Relaxed structures: amorphous SiO2/HfO2 with an oxide layer of 75% Zr and 25% Bi

Each slab has the added oxide between SiO2 below and HfO2 above. Learned potentials melted, quenched and relaxed it. DFT then relaxed only its middle, for up to 12 steps.

A slab (Bi2Hf24O111Si24Zr6), relaxed in r2SCAN:
167
Lattice="10.5 0 0 0 10.5 0 0 0 29" pbc="T T F"
O 7.79 6.24 5.092
O 4.939 6.402 5.143
O 10.41 6.859 5.082
O 6.233 4.165 5.317
O 9.533 4.225 5.422
O 2.525 7.428 5.467
O 0.733 9.463 5.453
O 2.498 0.951 5.632
Si 6.339 5.727 5.647
O 10.414 1.648 5.738
O 7.831 2.153 5.714
Si 9.263 5.832 5.674
Si 0.988 7.881 5.802
O 5.089 1.95 5.876
Si 1.001 0.464 6.08
Si 9.294 2.764 6.148
Si 6.422 2.822 6.184
Si 3.802 6.824 6.259
Si 3.625 1.691 6.543
O 2.949 3.075 7.03
O 4.55 7.909 7.224
O 3.467 5.588 7.292
O 6.349 5.993 7.254
O 9.305 6.053 7.299
O 0.857 7.606 7.404
O 1.061 4.887 7.641
O 0.977 0.293 7.685
O 7.126 8.416 7.728
O 3.947 0.714 7.777
O 9.174 3.035 7.771
O 6.599 3.22 7.771
Si 2.572 4.368 7.904
Si 0.24 6.236 8.034
Si 5.906 7.375 7.959
O 9.079 9.995 8.417
O 6.504 0.295 8.522
Si 7.905 3.385 8.748
Si 7.565 9.588 8.747
Si 4.95 0.501 9.02
Si 0.132 10.18 8.987
O 2.97 4.147 9.444
O 7.67 4.81 9.523
O 5.73 7.141 9.521
O 0.395 6.443 9.633
O 0.798 8.887 9.68
O 4.466 9.639 9.751
O 7.911 2.301 9.932
O 2.894 6.711 10.04
O 4.832 1.69 10.138
O 0.005 0.754 10.214
O 7.41 9.001 10.292
Si 3.519 5.297 10.471
Si 1.504 7.627 10.544
O 5.118 5.022 10.783
Si 6.425 7.825 10.822
Si 6.782 5.094 10.866
Bi 0.658 4.156 11.317
Si 4.029 9.28 11.285
O 2.553 8.736 11.393
Si 7.715 2.391 11.537
O 7.18 6.539 11.494
Si 0.037 1.182 11.78
Si 4.952 1.527 11.777
O 5.221 8.257 11.804
O 7.218 3.919 11.906
O 2.774 4.86 11.868
O 6.564 1.406 12.05
O 1.231 2.255 11.984
O 0.94 7.009 12.005
O 9.163 2.046 12.127
O 4.256 0.124 12.168
O 4.258 2.698 12.615
O 0.106 0.026 12.905
O 10.353 4.671 13.155
Bi 4.288 4.547 13.496
Zr 0.73 6.256 13.806
O 2.428 5.172 14.444
O 2.837 10.353 14.409
Zr 0.945 0.203 14.692
O 5.459 1.087 14.662
O 10.171 7.625 14.761
O 4.91 8.911 14.989
Si 4.335 10.446 15.01
O 0.986 2.067 15.215
O 4.01 3.479 15.569
Zr 1.902 3.675 15.816
O 6.982 3.802 15.99
Hf 5.6 2.409 16.165
O 0.517 4.996 16.209
O 7.496 6.763 16.177
O 0.078 9.852 16.332
Zr 5.994 8.107 16.4
Hf 9.214 8.202 16.36
O 7.52 9.415 16.427
O 4.09 0.435 16.559
Zr 7.31 5.099 17.477
O 5.261 6.559 17.67
O 9.591 6.777 17.745
O 6.104 1.422 17.874
O 2.255 3.808 17.927
O 1.998 1.131 18.113
O 9.106 1.168 18.114
O 5.505 3.956 18.078
O 8.998 4.13 18.156
Zr 0.378 5.237 18.249
O 2.193 6.347 18.156
O 2.105 9.12 18.201
O 5.564 9.178 18.16
O 9.133 9.14 18.33
Hf 3.672 10.406 18.425
Hf 3.858 5.223 18.521
Hf 0.345 10.453 18.462
Hf 7.474 10.464 18.471
O 7.352 6.644 19.298
Hf 2.087 2.515 19.625
Hf 9.079 2.614 19.619
O 3.965 1.435 19.693
Hf 5.756 2.59 19.663
Hf 2.098 7.743 19.679
Hf 5.645 7.749 19.679
Hf 9.116 7.657 19.685
O 0.331 1.411 19.934
O 0.34 6.59 19.916
O 7.39 1.327 19.995
O 0.436 3.903 19.96
O 3.965 6.597 19.967
O 3.817 3.923 20.098
O 7.333 3.854 20.123
O 0.403 9.144 20.113
O 3.877 9.125 20.108
O 7.321 9.11 20.111
O 2.122 2.738 21.764
O 5.62 2.736 21.764
O 9.121 2.737 21.765
O 2.119 7.987 21.765
O 5.622 7.987 21.767
O 9.121 7.987 21.767
O 2.122 0.012 21.96
O 5.624 0.011 21.959
O 9.121 0.011 21.964
O 2.125 5.263 21.957
O 5.621 5.262 21.96
O 9.122 5.26 21.963
Hf 0.373 4.148 22.248
Hf 3.872 4.148 22.249
Hf 7.371 4.149 22.249
Hf 3.872 9.399 22.249
Hf 0.372 9.398 22.251
Hf 7.372 9.398 22.253
Hf 2.123 1.484 23.347
Hf 5.623 1.483 23.347
Hf 9.122 1.483 23.349
Hf 2.124 6.732 23.347
Hf 5.622 6.733 23.349
Hf 9.123 6.733 23.349
O 0.373 2.774 23.718
O 3.872 2.776 23.72
O 7.368 2.775 23.719
O 0.372 8.023 23.722
O 3.868 8.026 23.719
O 7.371 8.025 23.725
O 0.373 0.335 23.774
O 3.873 0.336 23.773
O 7.371 0.336 23.778
O 0.375 5.583 23.773
O 3.873 5.585 23.776
O 7.37 5.586 23.773

A slab (Bi2Hf24O111Si24Zr6), relaxed in r2SCAN:
167
Lattice="10.5 0 0 0 10.5 0 0 0 29" pbc="T T F"
O 7.074 5.351 5.116
O 8.519 3.264 5.187
O 4.987 6.878 5.276
O 9.658 9.838 5.308
O 0.181 1.954 5.456
O 0.359 4.674 5.468
O 2.232 6.563 5.546
O 10.15 7.222 5.479
O 5.812 2.971 5.554
O 3.707 4.437 5.591
O 7.643 7.976 5.557
Si 7.146 3.866 5.785
Si 6.57 6.749 5.767
Si 9.993 3.36 5.879
Si 3.713 6.039 5.939
Si 0.732 6.16 6.048
Si 9.18 8.419 5.984
Si 0.029 0.477 6.107
O 3.584 1.677 6.199
Si 4.358 3.107 6.288
O 1.559 10.446 6.316
Si 2.772 0.63 7.158
O 7.267 3.893 7.409
O 6.54 6.491 7.355
O 9.819 3.483 7.49
O 3.912 6.239 7.543
O 9.779 0.637 7.552
O 9.44 8.628 7.603
O 0.684 6.24 7.678
O 3.672 9.899 7.759
O 4.418 3.445 7.859
O 2.139 1.494 8.386
Si 8.556 4.02 8.364
Si 5.299 6.483 8.367
Si 9.726 9.904 8.628
O 8.817 5.601 8.687
O 5.268 7.996 8.904
Si 10.372 5.996 9.066
Si 4.489 9.376 9.089
Si 4.39 3.918 9.394
O 0.658 10.059 9.41
O 5.183 5.362 9.521
O 5.624 10.439 9.606
Si 1.417 0.961 9.739
O 8.131 3.236 9.71
O 0.556 4.718 9.717
O 8.657 9.914 9.8
O 5.394 2.905 10.121
O 2.936 3.817 10.1
O 0.582 2.256 10.18
O 10.453 7.082 10.28
O 3.482 9.12 10.339
Si 1.369 3.668 10.579
Si 6.882 3.017 10.726
O 2.361 0.781 11.047
Si 6.118 0.225 11.134
O 7.027 1.53 11.324
Si 8.834 9.892 11.427
Si 3.3 10.092 11.63
O 7.208 9.667 11.765
O 6.894 4.075 11.917
Si 10.049 7.046 11.886
O 4.775 0.195 12.041
O 9.638 0.639 12.006
O 1.074 3.717 12.141
O 9.491 8.566 12.083
O 8.883 5.988 12.201
O 2.683 9.42 12.931
Zr 0.191 2.085 13.022
O 0.714 6.747 13.003
Zr 7.886 4.766 13.429
O 9.236 3.348 13.892
O 1.846 1.863 13.995
Bi 7.288 8.634 14.124
O 5.25 8.708 14.463
O 7.535 6.51 14.613
Si 0.86 6.838 14.64
O 9.96 0.945 14.809
O 6.205 4.21 14.772
Zr 3.483 9.524 14.759
O 2.469 7.251 14.958
O 10.452 8.107 15.075
O 4.134 0.893 15.198
O 7.224 1.624 15.297
Zr 5.48 2.421 15.571
O 0.629 5.577 15.611
Hf 2.225 1.835 15.922
Zr 8.966 2.38 15.851
O 8.037 9.447 15.908
O 1.721 10.255 15.856
Zr 10.207 9.804 16.05
Hf 6.564 5.747 16.185
O 4.574 5.948 16.152
O 3.625 3.318 16.305
Si 3.319 6.914 16.326
O 0.611 2.987 16.424
O 8.127 4.25 16.567
O 3.731 8.453 16.696
O 9.123 1.075 17.446
O 6.691 7.493 17.38
Hf 0.766 4.722 17.533
O 5.728 2.596 17.571
O 2.499 6.165 17.557
O 2.852 0.967 17.861
O 9.638 9.135 17.889
Hf 7.55 9.333 17.892
O 9.646 5.938 18.051
O 5.803 10.39 18.068
Hf 4.303 4.074 18.158
O 6.184 5.108 18.166
Hf 3.744 9.638 18.405
O 2.278 3.665 18.605
Hf 8.254 4.436 18.608
O 10.016 3.421 18.761
O 2.081 8.665 19.013
Hf 6.012 1.496 19.387
Hf 9.413 1.559 19.404
Hf 6.167 6.833 19.426
O 4.564 8.073 19.407
O 7.645 2.764 19.521
Bi 9.886 7.588 19.469
Hf 2.544 1.901 19.587
Hf 2.699 6.888 19.592
O 7.704 8.17 19.573
O 4.441 2.851 19.706
O 7.799 0.305 19.853
O 0.774 0.885 19.925
O 4.293 5.569 19.854
O 1.033 5.804 19.911
O 4.152 0.386 20.027
O 7.772 5.643 20.085
O 2.553 1.599 21.648
O 6.058 1.596 21.648
O 2.553 6.85 21.65
O 6.058 6.846 21.645
O 9.559 6.847 21.645
O 9.556 1.599 21.651
O 2.557 4.32 21.844
O 6.056 4.319 21.838
O 9.557 4.319 21.847
O 2.555 9.572 21.847
O 6.057 9.568 21.841
O 9.555 9.57 21.842
Hf 0.804 0.186 22.134
Hf 4.307 0.183 22.13
Hf 7.806 0.185 22.132
Hf 0.807 5.435 22.133
Hf 4.306 5.434 22.129
Hf 7.807 5.433 22.128
Hf 2.556 2.847 23.233
Hf 6.056 2.848 23.231
Hf 9.556 2.848 23.237
Hf 2.555 8.098 23.235
Hf 6.057 8.096 23.231
Hf 9.555 8.097 23.231
O 0.806 1.553 23.608
O 4.306 1.551 23.602
O 7.807 1.553 23.607
O 0.804 6.803 23.608
O 4.308 6.8 23.603
O 7.807 6.802 23.601
O 0.807 3.996 23.661
O 4.307 3.993 23.656
O 7.802 3.996 23.658
O 0.803 9.245 23.659
O 4.307 9.242 23.657
O 7.805 9.244 23.658

A slab (Bi2Hf24O111Si24Zr6), relaxed in r2SCAN:
167
Lattice="10.5 0 0 0 10.5 0 0 0 29" pbc="T T F"
O 1.726 0.815 5.128
O 8.563 4.352 5.182
O 9.904 9.843 5.249
O 4.494 1.259 5.327
O 8.873 7.211 5.261
O 7.326 1.817 5.452
O 9.898 2.016 5.486
O 2.766 3.223 5.509
O 5.592 3.574 5.733
Si 0.227 0.651 5.79
Si 2.967 1.622 5.82
Si 8.208 5.837 5.838
O 6.58 5.995 5.79
Si 8.563 2.838 5.867
Si 5.797 2.002 5.995
O 1.761 5.754 6.014
Si 9.53 8.482 6.077
Si 2.728 4.519 6.463
Si 5.654 4.928 6.599
O 0.451 7.987 6.631
O 4.114 5.325 6.724
Si 1.43 6.865 7.165
O 8.553 8.902 7.29
O 0.432 0.506 7.406
O 2.876 1.287 7.414
O 8.64 5.703 7.408
O 8.455 3.114 7.481
O 5.712 1.647 7.566
O 2.737 7.598 7.795
O 2.188 3.916 7.878
O 6.353 4.644 8.045
Si 7.969 4.474 8.255
Si 1.719 0.686 8.389
O 0.811 6.047 8.417
O 6.681 10.021 8.708
Si 8.082 9.222 8.788
O 2.507 9.907 8.931
Si 6.035 0.988 9.005
Si 1.58 4.812 9.077
Si 2.457 8.35 9.264
O 7.708 7.855 9.632
O 9.333 9.859 9.626
O 1.293 1.5 9.701
O 4.6 1.119 9.783
O 8.42 4.411 9.769
O 0.92 8.165 9.79
O 2.776 5.424 9.97
O 7.054 1.685 10.088
O 0.618 3.994 10.057
O 3.445 8.061 10.509
Si 10.364 9.048 10.624
Si 4.203 1.897 11.141
O 4.076 3.508 11.058
Si 7.91 7.648 11.245
Si 1.308 1.109 11.279
Si 8.28 4.598 11.35
Si 3.266 4.87 11.406
O 9.48 8.056 11.537
O 0.668 10.156 11.511
O 7.621 6.056 11.601
Si 7.016 1.817 11.734
Si 0.571 3.842 11.667
O 2.868 1.219 11.77
O 0.471 2.265 12.049
O 7.411 3.396 11.994
O 9.709 4.571 12.133
O 4.079 6.075 12.108
Si 3.385 7.607 12.087
O 5.424 1.689 12.192
O 7.01 8.565 12.178
O 1.946 4.434 12.283
O 7.754 0.747 12.621
O 1.907 7.433 12.763
O 3.996 8.675 13.136
Zr 7.835 9.52 13.818
O 8.511 7.24 14.03
Bi 7.134 5.607 14.327
O 9.572 10.313 14.339
Bi 4.272 0.496 14.358
Hf 2.294 8.47 14.482
O 2.025 10.412 14.452
O 6.084 9.829 14.825
O 5.673 6.713 15.148
O 0.432 5.453 15.341
Zr 9.733 7.062 15.629
O 0.626 8.548 15.635
Hf 0.326 0.302 15.705
O 3.64 8.631 15.938
O 1.514 2.065 16.012
O 4.261 1.54 16.146
O 9.419 2.061 16.084
O 8.309 5.489 16.113
O 8.014 8.686 16.095
Zr 0.278 3.64 16.163
Zr 5.839 8.317 16.285
Hf 3.112 2.097 17.59
O 5.13 9.711 17.646
O 10.024 10.412 17.575
O 1.733 3.923 17.741
O 4.279 3.839 17.806
O 4.475 7.059 17.828
O 9.643 7.181 17.755
O 2.215 0.137 17.865
O 7.144 3.638 17.95
O 9.687 3.877 17.857
O 7.033 7.288 17.937
O 7.427 0.257 18.002
Zr 8.452 1.995 17.962
O 1.947 7.155 17.991
Hf 3.256 8.842 18.136
Zr 8.305 5.473 18.226
Hf 8.459 8.978 18.157
Hf 3.215 5.48 18.34
O 4.589 1.713 19.096
Hf 0.695 0.173 19.341
Hf 5.837 0.111 19.376
O 9.864 1.876 19.393
Hf 5.684 3.539 19.366
Hf 0.5 7.221 19.42
Hf 0.522 3.696 19.468
Hf 5.706 7.193 19.506
O 9.892 8.957 19.621
O 9.839 5.5 19.667
O 1.851 2.015 19.755
O 4.583 5.403 19.782
O 4.511 8.875 19.805
O 1.882 8.951 19.834
O 7.038 1.939 19.887
O 1.879 5.373 19.897
O 7.08 5.451 19.855
O 7.154 8.916 19.855
O 0.72 0.175 21.53
O 5.969 0.177 21.535
O 0.723 3.676 21.529
O 5.973 3.676 21.535
O 0.721 7.177 21.53
O 5.97 7.178 21.535
O 3.248 0.177 21.729
O 8.498 0.178 21.732
O 3.252 3.677 21.728
O 8.5 3.677 21.732
O 3.249 7.176 21.729
O 8.498 7.18 21.733
Hf 2.138 1.927 22.013
Hf 7.387 1.928 22.02
Hf 2.139 5.425 22.013
Hf 7.388 5.427 22.019
Hf 2.136 8.926 22.013
Hf 7.385 8.928 22.022
Hf 4.72 0.176 23.12
Hf 9.974 0.176 23.116
Hf 4.723 3.675 23.119
Hf 9.976 3.676 23.116
Hf 4.721 7.175 23.119
Hf 9.974 7.177 23.116
O 0.769 1.927 23.484
O 3.576 1.927 23.542
O 6.018 1.926 23.492
O 8.829 1.928 23.545
O 0.77 5.425 23.484
O 3.577 5.426 23.543
O 6.018 5.426 23.489
O 8.83 5.429 23.544
O 0.769 8.927 23.487
O 3.576 8.927 23.541
O 6.017 8.927 23.494
O 8.829 8.929 23.545

A slab (Bi2Hf24O111Si24Zr6), relaxed in r2SCAN:
167
Lattice="10.5 0 0 0 10.5 0 0 0 29" pbc="T T F"
O 0.976 9.902 5.144
O 9.453 1.031 5.152
O 2.692 1.472 5.164
O 3.424 9.337 5.337
O 3.265 4.152 5.386
O 4.354 6.725 5.41
O 9.105 8.671 5.35
O 8.498 3.562 5.533
Si 9.963 10.041 5.663
O 0.69 3.065 5.782
O 5.934 4.643 5.821
Si 2.359 10.477 5.759
Si 9.647 2.476 5.946
Si 2.338 2.895 5.914
O 8.193 6.123 5.877
Si 4.397 5.188 6.024
Si 4.208 8.184 6.157
Si 7.524 4.675 6.261
O 5.645 8.907 6.435
Si 8.807 7.499 6.483
O 10.143 7.243 7.346
O 9.979 10.101 7.285
O 2.252 0.192 7.391
O 9.347 2.107 7.51
O 2.799 2.696 7.471
O 3.351 7.867 7.51
O 7.481 0.161 7.637
O 3.961 5.355 7.593
O 7.769 8.031 7.59
Si 6.704 9.219 7.62
O 7.533 4.379 7.848
Si 9.003 0.622 8.067
Si 2.952 1.328 8.335
Si 3.072 6.487 8.345
O 1.5 6.109 8.478
O 4.458 0.77 8.599
Si 0.138 6.916 8.822
O 6.53 2.232 9.059
O 6.086 9.56 9.09
Bi 0.038 3.954 9.171
Si 7.287 3.687 9.335
Si 5.866 0.725 9.362
O 9.267 0.423 9.645
O 9.716 5.842 9.55
O 2.149 1.492 9.715
O 0.541 8.188 9.697
O 3.502 6.466 9.89
O 8.722 3.332 9.956
O 6.452 4.793 10.248
O 1.374 3.792 10.784
O 5.92 0.73 10.976
Si 1.702 2.249 11.122
Si 9.773 0.373 11.215
Si 0.811 8.199 11.311
O 0.242 1.615 11.502
Si 6.462 5.83 11.531
Si 3.488 6.83 11.464
O 2.441 8.131 11.548
O 7.832 6.714 11.573
O 5.133 6.775 11.678
O 0.113 9.591 11.719
O 7.339 2.754 12.04
O 0.022 6.957 11.99
O 8.398 0.389 12.106
Si 6.977 1.194 12.097
O 2.833 2.006 12.227
O 2.819 5.917 12.65
Si 9.108 6.386 12.577
O 9.105 4.74 12.796
O 6.562 4.969 12.952
Si 7.802 3.823 13.188
O 6.18 0.853 13.458
Zr 4.065 1.688 13.765
O 8.892 7.09 14
O 5.123 3.259 14.092
Si 2.824 6.378 14.24
O 4.16 7.305 14.308
O 8.066 2.869 14.511
O 3.893 10.299 14.536
O 7.159 9.001 14.872
O 1.526 6.943 15.006
Zr 7.495 0.513 15.098
Zr 5.492 4.915 15.148
O 3.262 5.043 15.098
Hf 5.116 8.812 15.214
O 2.946 2.09 15.431
O 7.528 5.173 15.37
O 0.291 3.601 15.748
O 1.194 10.061 15.668
Zr 8.078 7.215 15.781
O 9.044 0.91 16.186
O 5.977 0.365 16.259
Hf 2.135 3.822 16.297
Hf 8.951 3.876 16.254
O 5.935 7.016 16.261
Hf 2.802 0.256 16.41
O 9.564 8.462 16.569
O 5.32 3.894 16.712
O 9.487 5.841 16.779
Zr 0.667 7.14 16.859
O 4.145 9.144 16.853
Hf 10.402 10.354 17.179
O 1.684 5.528 17.615
O 1.359 1.177 17.722
O 1.44 8.724 17.927
O 2.887 3.329 18
O 7.033 8.729 17.964
O 8.805 3.054 18.075
O 7.009 5.369 18.273
Zr 5.588 10.327 18.264
O 3.763 0.61 18.422
O 6.312 1.804 18.389
Hf 5.789 7.06 18.414
Hf 5.54 3.766 18.71
O 4.426 5.647 18.786
O 9.24 0.046 18.982
O 9.551 7.363 19.196
O 4.597 8.572 19.256
Hf 7.983 1.749 19.471
Hf 2.523 1.878 19.491
Hf 2.635 5.011 19.476
Bi 8.779 5.338 19.494
Hf 2.634 8.766 19.579
Hf 8.293 8.792 19.614
O 4.088 3.335 20.007
O 1.94 6.937 20.045
O 6.843 10.468 20.033
O 1.762 0.007 20.135
O 1.37 3.505 20.094
O 7.052 3.489 20.12
O 6.946 7.173 20.091
O 2.846 1.76 21.718
O 8.097 1.759 21.72
O 2.846 5.253 21.716
O 8.095 5.255 21.721
O 2.844 8.758 21.714
O 8.093 8.757 21.719
O 0.318 1.762 21.915
O 5.568 1.754 21.908
O 0.316 5.257 21.912
O 5.567 5.251 21.913
O 0.316 8.758 21.914
O 5.566 8.753 21.91
Hf 1.432 0.009 22.2
Hf 6.683 0.005 22.201
Hf 1.435 3.51 22.202
Hf 6.685 3.504 22.201
Hf 1.43 7.007 22.198
Hf 6.681 7.003 22.202
Hf 4.1 1.753 23.302
Hf 9.348 1.759 23.305
Hf 4.097 5.251 23.302
Hf 9.348 5.256 23.305
Hf 4.095 8.752 23.299
Hf 9.345 8.756 23.304
O 2.802 0.005 23.673
O 5.244 0.003 23.723
O 8.051 0.007 23.676
O 10.493 0.009 23.726
O 2.805 3.508 23.678
O 5.247 3.5 23.727
O 8.054 3.507 23.678
O 10.497 3.51 23.731
O 2.8 7.008 23.669
O 5.242 7.001 23.726
O 8.05 7.01 23.676
O 10.493 7.006 23.727

A slab (Bi2Hf24O111Si24Zr6), relaxed in r2SCAN:
167
Lattice="10.5 0 0 0 10.5 0 0 0 29" pbc="T T F"
O 9.097 1.572 5.103
O 8.231 4.339 5.191
O 7.171 6.848 5.193
O 8.261 9.441 5.248
O 0.413 10.182 5.492
Si 9.341 0.075 5.754
O 3.192 10.084 5.844
Si 8.939 3.014 5.894
O 5.529 4.785 5.863
Si 7.1 5.345 5.873
Si 7.196 8.347 5.88
O 5.653 8.899 5.898
O 5.599 0.946 6.077
O 2.897 3.779 6.316
O 10.487 3.394 6.405
Si 4.717 10.113 6.464
Si 1.708 10.411 6.476
O 1.726 1.472 6.914
O 7.702 2.66 6.918
Si 4.393 4.19 6.921
Si 1.526 3.075 6.979
Si 6.295 1.896 7.215
O 9.164 0.213 7.371
O 7.541 5.536 7.433
O 7.702 8.119 7.41
O 5.116 2.912 7.617
O 1.435 9.415 7.732
O 4.487 10.1 8.073
O 4.138 5.215 8.154
O 6.744 0.899 8.407
Si 7.386 6.855 8.376
O 1.603 3.578 8.513
Si 8.28 0.438 8.692
O 5.848 6.997 8.875
Si 1.58 9.252 9.332
O 9.101 1.576 9.47
Si 4.917 5.788 9.453
O 8.454 6.69 9.555
O 0.67 7.978 9.724
Si 4.299 9.982 9.653
O 3.097 8.901 9.789
O 8.133 9.764 9.834
Si 1.086 3.852 10.014
O 1.22 0.16 10.095
O 5.864 4.65 10.118
O 3.738 0.887 10.271
O 9.989 3.773 10.272
O 1.372 5.404 10.378
O 5.605 9.449 10.391
O 3.977 6.338 10.6
Si 9.067 2.53 10.757
Si 2.261 1.118 10.936
O 1.838 2.692 10.899
Si 0.889 6.872 10.889
Si 7.085 9.427 11.03
O 7.521 2.914 11.063
Si 8.442 6.697 11.169
Si 6.702 4.251 11.436
O 7.483 7.932 11.611
O 9.97 6.777 11.691
O 7.796 5.383 11.803
O 2.009 7.402 11.914
O 9.677 1.929 12.116
Si 3.513 6.74 12.103
O 2.351 0.588 12.459
O 6.991 10.174 12.455
O 5.805 4.057 12.751
O 4.583 7.754 12.754
O 3.192 5.424 12.988
Hf 5.996 8.796 13.772
Si 1.929 0.018 13.901
Bi 8.774 1.467 13.938
Bi 1.415 5.186 14.121
O 2.018 8.956 14.151
O 0.443 0.595 14.319
O 5.353 2.062 14.344
Si 6.013 3.534 14.277
O 7.592 3.406 14.651
O 6.663 7.295 14.754
O 4.449 9.322 14.945
O 2.74 0.78 15.132
O 9.948 2.881 15.225
O 0.749 6.985 15.235
O 6.848 10.237 15.188
O 2.018 3.41 15.423
O 5.36 4.575 15.387
O 2.955 5.934 15.552
Zr 4.896 0.677 15.689
Zr 2.873 7.973 15.684
Hf 0.987 1.724 15.944
O 8.355 5.78 16.002
Zr 6.325 6.322 16.41
O 9.344 8.966 16.418
Zr 3.5 4.234 16.503
Hf 8.694 3.802 16.581
Zr 9.857 7.02 16.58
O 9.697 0.875 16.826
O 4.26 2.293 16.839
O 4.692 7.521 16.864
Hf 7.788 10.429 17.002
O 7.22 1.917 17.061
O 10.408 4.958 17.14
O 1.952 8.577 17.369
O 5.662 10.328 17.529
O 7.004 4.456 17.662
O 1.57 0.951 17.769
O 7.188 7.676 17.811
Hf 0.055 9.869 17.987
O 4.723 4.641 18.147
Hf 5.713 2.761 18.222
O 2.226 4.453 18.159
O 10.365 7.828 18.545
Hf 5.146 8.644 18.639
O 9.162 3.395 18.654
O 8.715 9.849 18.823
Hf 0.302 4.494 19.057
O 3.555 9.674 19.32
O 3.821 6.937 19.351
Hf 2.075 8.022 19.416
Hf 2.571 1.149 19.535
O 3.962 2.535 19.491
Hf 7.72 4.615 19.606
O 9.274 5.881 19.644
Zr 8.217 7.902 19.57
Hf 3.411 4.926 19.668
O 1.091 9.809 19.913
O 1.223 2.763 19.992
O 6.567 2.935 19.993
O 1.494 6.06 20
O 6.664 6.28 20.029
O 6.491 9.168 19.963
O 2.537 0.966 21.641
O 7.789 0.974 21.647
O 2.539 4.47 21.642
O 7.79 4.464 21.647
O 2.539 7.968 21.646
O 7.788 7.968 21.646
O 0.01 0.968 21.836
O 5.261 0.97 21.837
O 0.012 4.47 21.838
O 5.262 4.467 21.84
O 0.01 7.969 21.84
O 5.263 7.968 21.841
Hf 1.126 2.719 22.122
Hf 6.379 2.719 22.133
Hf 1.127 6.219 22.128
Hf 6.376 6.217 22.13
Hf 1.127 9.719 22.126
Hf 6.376 9.72 22.128
Hf 3.79 0.967 23.226
Hf 9.042 0.968 23.231
Hf 3.789 4.466 23.229
Hf 9.042 4.467 23.231
Hf 3.791 7.967 23.23
Hf 9.041 7.968 23.23
O 2.496 2.719 23.596
O 7.747 2.721 23.61
O 2.496 6.219 23.603
O 7.747 6.22 23.603
O 2.496 9.722 23.601
O 7.746 9.722 23.601
O 4.937 2.716 23.655
O 10.19 2.717 23.651
O 4.937 6.217 23.654
O 10.188 6.218 23.654
O 4.937 9.718 23.652
O 10.188 9.719 23.654
